Relaxed point defects in Y5Sn3 (P63/mcm)

Each is one defect in a periodic cell, named by the atoms that it adds and removes. Nearby atoms may have rearranged, and its site needn't be the most stable one. Unless it was free, the lattice is the bulk crystal's, which may come from another functional.

One Y vacancy (Sn18Y29), relaxed in r2SCAN:
47
Lattice="8.9566 0 -6.5944 -4.4783 7.7566 -6.5944 4.4783 7.7566 6.5944" pbc="T T T"
Y 2.338 7.759 -8.252
Y 5.56 9.614 -8.275
Sn 7.172 12.462 -8.298
Sn 7.144 3.04 -8.208
Y 5.59 5.872 -8.182
Sn -0.947 7.742 -8.23
Y 0.043 10.318 -6.594
Y 0 5.171 -6.534
Y 7.88 1.905 -5.007
Sn 6.205 4.666 -4.981
Y 6.666 7.736 -5.007
Sn 9.895 7.807 -4.981
Sn 6.231 10.822 -4.959
Sn 1.778 12.462 -4.959
Sn 1.75 3.071 -4.891
Y 3.41 5.891 -4.914
Sn 0.944 7.737 -4.891
Y -2.329 7.765 -4.914
Y 3.406 9.609 -4.937
Y 7.888 13.658 -4.937
Y 8.957 5.171 -3.531
Y 4.478 2.565 -3.297
Y 0.018 10.352 -3.297
Y 8.939 10.352 -3.297
Y 4.478 12.928 -3.297
Y 0 5.171 -3.063
Sn 7.207 3.071 -1.704
Y 5.546 5.891 -1.68
Sn 8.013 7.737 -1.704
Y 11.285 7.765 -1.68
Y 5.551 9.609 -1.658
Y 1.068 13.658 -1.658
Y 1.076 1.905 -1.588
Sn 2.752 4.666 -1.614
Y 2.29 7.736 -1.588
Sn -0.939 7.807 -1.614
Sn 2.725 10.822 -1.636
Sn 7.178 12.462 -1.636
Y 8.957 5.171 -0.06
Y 8.914 10.318 0
Y 0 10.391 0
Sn 1.813 3.04 1.614
Y 3.367 5.872 1.588
Sn 9.904 7.742 1.636
Y 6.619 7.759 1.658
Y 3.397 9.614 1.68
Sn 1.785 12.462 1.704
